Relaxed structures: BaMgAsH

In BaMgAsH, every As atom was replaced by P or Sb. Each began in the structure of BaMgAsH, and the atoms and the lattice relaxed within its symmetry.

BaMgAsH (P4/nmm), relaxed in HSE06 (VASP):
{"group": "P4/nmm", "origin": 2, "cell": {"a": 4.403, "c": 9.511}, "sites": [["As", "2c", 0.25, 0.25, 0.1616], ["Ba", "2c", 0.25, 0.25, 0.6567], ["H", "2b", 0.25, 0.75, 0.5], ["Mg", "2a", 0.25, 0.75, 0]]}

BaMgAsH (P4/nmm), relaxed in WC (Quantum ESPRESSO):
{"group": "P4/nmm", "origin": 2, "cell": {"a": 4.4, "c": 9.229}, "sites": [["As", "2c", 0.25, 0.25, 0.1685], ["Ba", "2c", 0.25, 0.25, 0.6547], ["H", "2b", 0.25, 0.75, 0.5], ["Mg", "2a", 0.25, 0.75, 0]]}

BaMgAsH (P4/nmm), relaxed in SCAN+rVV10 (VASP):
{"group": "P4/nmm", "origin": 2, "cell": {"a": 4.398, "c": 9.419}, "sites": [["As", "2c", 0.25, 0.25, 0.1622], ["Ba", "2c", 0.25, 0.25, 0.6563], ["H", "2b", 0.25, 0.75, 0.5], ["Mg", "2a", 0.25, 0.75, 0]]}

BaMgAsH (P4/nmm), relaxed in PBEsol+D3 (SIESTA):
{"group": "P4/nmm", "origin": 2, "cell": {"a": 4.398, "c": 8.975}, "sites": [["As", "2c", 0.25, 0.25, 0.1729], ["Ba", "2c", 0.25, 0.25, 0.6537], ["H", "2b", 0.25, 0.75, 0.5], ["Mg", "2a", 0.25, 0.75, 0]]}

BaMgPH (P4/nmm), relaxed in PBEsol (VASP):
{"group": "P4/nmm", "origin": 2, "cell": {"a": 4.296, "c": 9.223}, "sites": [["Ba", "2c", 0.25, 0.25, 0.6617], ["H", "2b", 0.25, 0.75, 0.5], ["Mg", "2a", 0.25, 0.75, 0], ["P", "2c", 0.25, 0.25, 0.159]]}

BaMgPH (P4/nmm), relaxed in r2SCAN (VASP):
{"group": "P4/nmm", "origin": 2, "cell": {"a": 4.321, "c": 9.468}, "sites": [["Ba", "2c", 0.25, 0.25, 0.6624], ["H", "2b", 0.25, 0.75, 0.5], ["Mg", "2a", 0.25, 0.75, 0], ["P", "2c", 0.25, 0.25, 0.1523]]}

BaMgPH (P4/nmm), relaxed in WC (Quantum ESPRESSO):
{"group": "P4/nmm", "origin": 2, "cell": {"a": 4.303, "c": 9.243}, "sites": [["Ba", "2c", 0.25, 0.25, 0.6613], ["H", "2b", 0.25, 0.75, 0.5], ["Mg", "2a", 0.25, 0.75, 0], ["P", "2c", 0.25, 0.25, 0.1587]]}

BaMgPH (P4/nmm), relaxed in SCAN+rVV10 (VASP):
{"group": "P4/nmm", "origin": 2, "cell": {"a": 4.306, "c": 9.396}, "sites": [["Ba", "2c", 0.25, 0.25, 0.6622], ["H", "2b", 0.25, 0.75, 0.5], ["Mg", "2a", 0.25, 0.75, 0], ["P", "2c", 0.25, 0.25, 0.1536]]}

BaMgSbH (P4/nmm), relaxed in PBEsol (VASP):
{"group": "P4/nmm", "origin": 2, "cell": {"a": 4.651, "c": 9.013}, "sites": [["Ba", "2c", 0.25, 0.25, 0.635], ["H", "2b", 0.25, 0.75, 0.5], ["Mg", "2a", 0.25, 0.75, 0], ["Sb", "2c", 0.25, 0.25, 0.1913]]}

BaMgSbH (P4/nmm), relaxed in r2SCAN (VASP):
{"group": "P4/nmm", "origin": 2, "cell": {"a": 4.657, "c": 9.529}, "sites": [["Ba", "2c", 0.25, 0.25, 0.6392], ["H", "2b", 0.25, 0.75, 0.5], ["Mg", "2a", 0.25, 0.75, 0], ["Sb", "2c", 0.25, 0.25, 0.1797]]}

BaMgSbH (P4/nmm), relaxed in WC (Quantum ESPRESSO):
{"group": "P4/nmm", "origin": 2, "cell": {"a": 4.652, "c": 9.053}, "sites": [["Ba", "2c", 0.25, 0.25, 0.6353], ["H", "2b", 0.25, 0.75, 0.5], ["Mg", "2a", 0.25, 0.75, 0], ["Sb", "2c", 0.25, 0.25, 0.1901]]}

BaMgSbH (P4/nmm), relaxed in SCAN+rVV10 (VASP):
{"group": "P4/nmm", "origin": 2, "cell": {"a": 4.651, "c": 9.35}, "sites": [["Ba", "2c", 0.25, 0.25, 0.6368], ["H", "2b", 0.25, 0.75, 0.5], ["Mg", "2a", 0.25, 0.75, 0], ["Sb", "2c", 0.25, 0.25, 0.1831]]}

BaMgSbH (P4/nmm), relaxed in PBEsol+D3 (SIESTA):
{"group": "P4/nmm", "origin": 2, "cell": {"a": 4.635, "c": 8.905}, "sites": [["Ba", "2c", 0.25, 0.25, 0.6355], ["H", "2b", 0.25, 0.75, 0.5], ["Mg", "2a", 0.25, 0.75, 0], ["Sb", "2c", 0.25, 0.25, 0.1935]]}

BaMgPH (P4/nmm), held on the lattice of BaMgAsH, relaxed in HSE06 (VASP):
{"group": "P4/nmm", "origin": 2, "cell": {"a": 4.402, "c": 9.512}, "sites": [["Ba", "2c", 0.25, 0.25, 0.6621], ["H", "2b", 0.25, 0.75, 0.5], ["Mg", "2a", 0.25, 0.75, 0], ["P", "2c", 0.25, 0.25, 0.1502]]}

BaMgPH (P4/nmm), held on the lattice of BaMgAsH, relaxed in PBEsol (VASP):
{"group": "P4/nmm", "origin": 2, "cell": {"a": 4.394, "c": 9.207}, "sites": [["Ba", "2c", 0.25, 0.25, 0.6609], ["H", "2b", 0.25, 0.75, 0.5], ["Mg", "2a", 0.25, 0.75, 0], ["P", "2c", 0.25, 0.25, 0.156]]}

BaMgPH (P4/nmm), held on the lattice of BaMgAsH, relaxed in r2SCAN (VASP):
{"group": "P4/nmm", "origin": 2, "cell": {"a": 4.411, "c": 9.516}, "sites": [["Ba", "2c", 0.25, 0.25, 0.6622], ["H", "2b", 0.25, 0.75, 0.5], ["Mg", "2a", 0.25, 0.75, 0], ["P", "2c", 0.25, 0.25, 0.1491]]}

BaMgPH (P4/nmm), held on the lattice of BaMgAsH, relaxed in WC (Quantum ESPRESSO):
{"group": "P4/nmm", "origin": 2, "cell": {"a": 4.401, "c": 9.229}, "sites": [["Ba", "2c", 0.25, 0.25, 0.6605], ["H", "2b", 0.25, 0.75, 0.5], ["Mg", "2a", 0.25, 0.75, 0], ["P", "2c", 0.25, 0.25, 0.1558]]}

BaMgPH (P4/nmm), held on the lattice of BaMgAsH, relaxed in SCAN+rVV10 (VASP):
{"group": "P4/nmm", "origin": 2, "cell": {"a": 4.398, "c": 9.419}, "sites": [["Ba", "2c", 0.25, 0.25, 0.662], ["H", "2b", 0.25, 0.75, 0.5], ["Mg", "2a", 0.25, 0.75, 0], ["P", "2c", 0.25, 0.25, 0.1502]]}
